Relaxed point defects in TiHf3C4 (R-3m)

Each is one defect in a periodic cell, named by the atoms that it adds and removes. Nearby atoms may have rearranged, and its site needn't be the most stable one. Unless it was free, the lattice is the bulk crystal's, which may come from another functional.

One C vacancy (C35Hf27Ti9), relaxed in r2SCAN:
71
Lattice="-4.8523 8.4044 0 -4.8523 -8.4044 0 1.6174 17.7426 10.5252" pbc="T T T"
Ti -3.234 -5.602 0.001
Ti -4.84 -2.794 0.001
Ti -6.469 0 0.001
Ti -4.852 2.801 0
Ti -1.618 2.788 0.002
Ti -3.247 5.61 0.002
C -3.227 -3.733 1.225
C -4.847 -0.929 1.225
C -6.47 1.868 1.225
C -3.235 1.86 1.226
C 0 1.86 1.228
C -4.859 4.673 1.226
C -1.617 4.669 1.231
C -3.241 7.474 1.228
Hf -3.285 -1.897 2.616
Hf -4.849 0.932 2.565
Hf -1.616 0.995 2.619
Hf -6.469 3.739 2.565
Hf -3.234 3.736 2.563
Hf 0 3.734 2.561
Hf -4.799 6.508 2.619
Hf -1.618 6.537 2.561
Hf -3.238 9.336 2.565
C -3.226 -0.005 3.902
C -4.851 2.802 3.919
C -1.618 2.78 3.896
C -6.469 5.613 3.902
C -3.254 5.613 3.896
C 0.019 5.614 3.9
C -4.862 8.399 3.902
C -1.616 8.404 3.92
C -3.234 11.207 3.92
Hf -4.852 4.663 5.272
Hf -6.468 7.472 5.259
Hf -3.229 7.477 5.282
Hf -0.009 7.472 5.266
Hf -8.092 10.275 5.272
Hf -4.844 10.274 5.282
Hf -1.621 10.27 5.256
Hf -6.466 13.076 5.269
Hf -3.238 13.065 5.266
C -4.852 6.536 6.613
C -6.47 9.339 6.613
C -3.238 9.336 6.607
C -8.085 12.141 6.61
C -4.855 12.138 6.605
C -1.616 12.143 6.615
C -6.473 14.94 6.605
C -3.231 14.943 6.616
C -4.849 17.743 6.615
Hf -6.468 11.216 7.946
Hf -3.235 11.217 7.95
Hf -8.077 14.004 7.946
Hf -1.629 14.003 7.94
Hf -6.46 16.803 7.95
Hf -3.244 16.8 7.94
Hf -4.856 19.608 7.942
Hf -4.852 8.404 7.996
Hf -4.85 14.008 7.971
C -4.852 10.261 9.33
C -6.47 13.073 9.297
C -3.236 13.073 9.294
C -8.097 15.881 9.33
C -4.854 15.874 9.294
C -1.607 15.881 9.332
C -6.482 18.669 9.306
C -3.221 18.669 9.31
C -4.851 21.494 9.31
Ti -7.974 17.808 10.468
Ti -1.733 17.808 10.467
Ti -4.854 23.213 10.467
